Relaxed structures: I4/m CsAgO(110) on Fm-3m ZrO2(111)

2 cells of CsAgO(110) on 8 of ZrO2(111), with [001] along [1-21]; the film is strained by +1.2% and +0.4% in the plane and −0.4% along its normal. The learned potential PET-MAD placed the film on the substrate, for up to three pairs of terminations. DFT then relaxed up to 6 Å on each side of the interface, with the rest of the substrate held and the rest of the film rigid, and the same atoms of each slab alone.

The interface (24 Ag, 24 Cs, 136 O and 56 Zr atoms), relaxed in r2SCAN+rVV10:
240
Lattice="0 6.2226 0 -14.3704 0 0 0 0 56" pbc="T T F"
O -14.367 2.074 7.531
O -10.775 2.074 7.531
O -7.182 2.074 7.531
O -3.59 2.074 7.531
O -12.571 5.186 7.531
O -8.979 5.186 7.531
O -5.386 5.186 7.531
O -1.793 5.186 7.531
Zr -12.576 3.103 8.325
Zr -8.983 3.103 8.325
Zr -5.391 3.103 8.325
Zr -1.798 3.103 8.325
Zr -10.779 6.214 8.325
Zr -7.187 6.214 8.325
Zr -3.594 6.214 8.325
Zr -0.002 6.214 8.325
O -12.572 1.035 9.065
O -8.979 1.035 9.065
O -5.387 1.035 9.065
O -1.794 1.035 9.065
O -14.368 4.146 9.065
O -10.776 4.146 9.065
O -7.183 4.146 9.065
O -3.591 4.146 9.065
O -12.573 3.109 10.473
O -8.981 3.109 10.473
O -5.388 3.109 10.473
O -1.796 3.109 10.473
O -10.777 6.221 10.473
O -7.184 6.221 10.473
O -3.592 6.221 10.473
O 0.001 6.221 10.473
Zr -12.579 1.035 11.218
Zr -8.986 1.035 11.218
Zr -5.393 1.035 11.218
Zr -1.801 1.035 11.218
Zr -10.782 4.146 11.218
Zr -7.19 4.146 11.218
Zr -3.597 4.146 11.218
Zr -0.004 4.146 11.218
O -10.777 2.072 11.947
O -7.184 2.072 11.947
O -3.592 2.072 11.947
O 0.001 2.072 11.947
O -12.573 5.184 11.947
O -8.981 5.184 11.947
O -5.388 5.184 11.947
O -1.796 5.184 11.947
O -12.574 1.037 13.417
O -8.982 1.037 13.417
O -5.389 1.037 13.417
O -1.796 1.037 13.417
O -10.778 4.148 13.417
O -7.185 4.148 13.417
O -3.593 4.148 13.417
O 0 4.148 13.417
Zr -10.778 2.074 14.15
Zr -7.185 2.074 14.15
Zr -3.593 2.074 14.15
Zr 0 2.074 14.15
Zr -12.574 5.186 14.15
Zr -8.982 5.186 14.15
Zr -5.389 5.186 14.15
Zr -1.796 5.186 14.15
O -10.778 0 14.884
O -7.185 0 14.884
O -3.593 0 14.884
O 0 0 14.884
O -12.574 3.111 14.884
O -8.982 3.111 14.884
O -5.389 3.111 14.884
O -1.796 3.111 14.884
O -10.778 2.074 16.351
O -7.185 2.074 16.351
O -3.593 2.074 16.351
O 0 2.074 16.351
O -12.574 5.186 16.351
O -8.982 5.186 16.351
O -5.389 5.186 16.351
O -1.796 5.186 16.351
Zr -10.778 0 17.084
Zr -7.185 0 17.084
Zr -3.593 0 17.084
Zr 0 0 17.084
Zr -12.574 3.111 17.084
Zr -8.982 3.111 17.084
Zr -5.389 3.111 17.084
Zr -1.796 3.111 17.084
O -12.574 1.037 17.817
O -8.982 1.037 17.817
O -5.389 1.037 17.817
O -1.796 1.037 17.817
O -10.778 4.148 17.817
O -7.185 4.148 17.817
O -3.593 4.148 17.817
O 0 4.148 17.817
O -10.778 0 19.284
O -7.185 0 19.284
O -3.593 0 19.284
O 0 0 19.284
O -12.574 3.111 19.284
O -8.982 3.111 19.284
O -5.389 3.111 19.284
O -1.796 3.111 19.284
Zr -12.574 1.037 20.017
Zr -8.982 1.037 20.017
Zr -5.389 1.037 20.017
Zr -1.796 1.037 20.017
Zr -10.778 4.148 20.017
Zr -7.185 4.148 20.017
Zr -3.593 4.148 20.017
Zr 0 4.148 20.017
O -10.778 2.074 20.751
O -7.185 2.074 20.751
O -3.593 2.074 20.751
O 0 2.074 20.751
O -12.574 5.186 20.751
O -8.982 5.186 20.751
O -5.389 5.186 20.751
O -1.796 5.186 20.751
O -12.566 0.998 22.203
O -8.983 0.997 22.204
O -5.395 0.99 22.204
O -1.791 0.992 22.2
O -10.777 4.186 22.25
O -7.173 4.19 22.263
O -3.593 4.204 22.262
O -0.009 4.191 22.257
Zr -12.555 5.208 22.949
Zr -10.777 2.039 22.957
Zr -7.151 2.073 22.976
Zr -3.591 2.086 22.996
Zr -0.034 2.079 22.968
Zr -8.992 5.209 22.958
Zr -5.391 5.191 22.962
Zr -1.795 5.191 22.956
O -12.583 3.058 23.643
O -8.976 3.055 23.644
O -5.371 3.03 23.676
O -1.81 3.035 23.67
O -10.769 0.044 23.764
O -14.364 0.067 23.751
O -7.19 0.064 23.767
O -3.588 0.092 23.77
O -10.781 2.16 25.121
O -12.562 5.123 25.077
O -8.983 5.11 25.094
O -5.381 5.079 25.067
O -1.788 5.08 25.063
O -7.171 2.193 25.173
O -3.585 2.213 25.249
O -0.018 2.187 25.168
Zr -12.568 3.127 25.76
Zr -9.007 3.108 25.759
Zr -5.401 3.135 25.924
Zr -1.784 3.141 25.926
Zr -14.355 6.201 25.856
Zr -7.192 6.184 25.886
Zr -3.582 6.215 25.879
Zr -10.778 6.174 25.981
O -5.415 0.925 26.591
O -1.764 0.921 26.591
O -12.569 1.015 26.571
O -8.988 1.017 26.568
O -10.785 4.17 26.687
O -7.148 4.246 26.733
O -14.366 4.254 26.715
O -3.577 4.337 26.769
Ag -3.356 2.577 29.343
O -5.404 2.621 29.387
O -1.312 2.598 29.427
Cs -12.83 2.672 29.395
Cs -8.257 2.688 29.389
Cs -5.607 5.704 29.422
Cs -1.106 5.693 29.44
Ag -10.54 5.861 29.415
O -12.581 5.822 29.533
O -8.495 5.849 29.514
Ag -5.353 2.607 31.452
Ag -1.356 2.588 31.482
Ag -8.522 5.76 31.549
Ag -12.537 5.753 31.564
O -5.396 2.589 33.509
Ag -3.352 2.583 33.548
O -1.306 2.577 33.538
O -12.571 5.694 33.611
Ag -10.524 5.685 33.618
O -8.477 5.682 33.597
Cs -12.712 2.596 33.667
Cs -8.348 2.582 33.676
Cs -5.527 5.708 33.667
Cs -1.163 5.693 33.676
Cs -5.521 2.604 36.496
Cs -1.163 2.591 36.503
Cs -12.706 5.715 36.496
Cs -8.348 5.702 36.503
O -12.573 2.594 36.598
Ag -10.525 2.603 36.599
O -8.475 2.601 36.611
O -5.388 5.705 36.598
Ag -3.339 5.715 36.599
O -1.29 5.712 36.611
Ag -12.582 2.593 38.644
Ag -5.397 5.705 38.644
Ag -8.48 2.585 38.657
Ag -1.295 5.696 38.657
O -12.584 2.587 40.689
Ag -10.534 2.59 40.701
O -8.485 2.592 40.704
O -5.398 5.699 40.689
Ag -3.349 5.702 40.701
O -1.3 5.703 40.704
Cs -5.527 2.596 40.797
Cs -1.163 2.582 40.806
Cs -12.712 5.708 40.797
Cs -8.348 5.693 40.806
Cs -12.706 2.604 43.627
Cs -8.348 2.591 43.634
Cs -5.521 5.715 43.627
Cs -1.163 5.702 43.634
O -5.388 2.594 43.729
Ag -3.339 2.603 43.729
O -1.29 2.601 43.741
O -12.573 5.705 43.729
Ag -10.525 5.715 43.729
O -8.475 5.712 43.741
Ag -5.402 2.603 45.776
Ag -1.288 2.602 45.787
Ag -12.587 5.715 45.776
Ag -8.473 5.713 45.787
O -5.405 2.618 47.819
O -1.291 2.6 47.829
O -12.59 5.729 47.819
O -8.476 5.712 47.829
Ag -3.35 2.611 47.853
Ag -10.535 5.722 47.853
Cs -12.832 2.61 48.168
Cs -8.225 2.607 48.166
Cs -5.647 5.721 48.168
Cs -1.04 5.718 48.166

The strained slab of I4/m CsAgO(110) alone (24 Ag, 24 Cs and 24 O atoms), relaxed in r2SCAN+rVV10:
72
Lattice="0 6.2226 0 -14.3704 0 0 0 0 33.6" pbc="T T F"
Cs -12.829 2.553 7.341
Cs -5.644 5.665 7.342
Cs -8.211 2.554 7.367
Cs -1.027 5.664 7.37
O -1.28 2.544 7.625
O -5.383 2.567 7.623
Ag -3.331 2.555 7.602
O -12.568 5.673 7.623
Ag -10.517 5.666 7.602
O -8.466 5.66 7.624
Ag -1.291 2.536 9.67
Ag -5.364 2.554 9.668
Ag -8.477 5.649 9.67
Ag -12.55 5.662 9.668
O -5.372 2.541 11.716
Ag -3.324 2.535 11.723
O -1.276 2.53 11.718
Ag -10.51 5.646 11.723
O -8.462 5.641 11.718
O -12.558 5.652 11.716
Cs -12.689 2.544 11.823
Cs -8.325 2.529 11.832
Cs -1.139 5.641 11.832
Cs -5.503 5.655 11.823
Cs -1.139 2.539 14.659
Cs -5.497 2.552 14.652
Cs -12.682 5.663 14.652
Cs -8.325 5.65 14.659
O -12.55 2.542 14.754
O -8.452 2.549 14.767
Ag -10.501 2.551 14.755
O -5.365 5.653 14.754
Ag -3.316 5.662 14.755
O -1.267 5.66 14.767
Ag -12.559 2.541 16.8
Ag -8.457 2.532 16.814
Ag -1.272 5.644 16.814
Ag -5.373 5.652 16.8
O -12.56 2.535 18.845
O -5.375 5.646 18.845
Ag -10.511 2.538 18.858
O -8.462 2.539 18.86
Ag -3.326 5.649 18.858
O -1.277 5.651 18.86
Cs -5.503 2.544 18.953
Cs -1.139 2.529 18.963
Cs -8.325 5.641 18.963
Cs -12.689 5.655 18.953
Cs -8.325 2.539 21.79
Cs -12.682 2.552 21.783
Cs -5.497 5.663 21.783
Cs -1.139 5.65 21.79
O -5.365 2.542 21.885
O -1.267 2.549 21.898
Ag -3.316 2.551 21.885
O -12.55 5.653 21.885
Ag -10.501 5.662 21.885
O -8.452 5.66 21.898
Ag -1.264 2.55 23.944
Ag -5.378 2.551 23.933
Ag -12.563 5.662 23.933
Ag -8.45 5.661 23.944
O -1.268 2.548 25.985
O -5.382 2.565 25.976
Ag -3.326 2.559 26.009
O -12.567 5.677 25.976
Ag -10.511 5.67 26.009
O -8.453 5.659 25.985
Cs -12.809 2.557 26.324
Cs -8.202 2.555 26.323
Cs -5.624 5.669 26.324
Cs -1.017 5.666 26.323
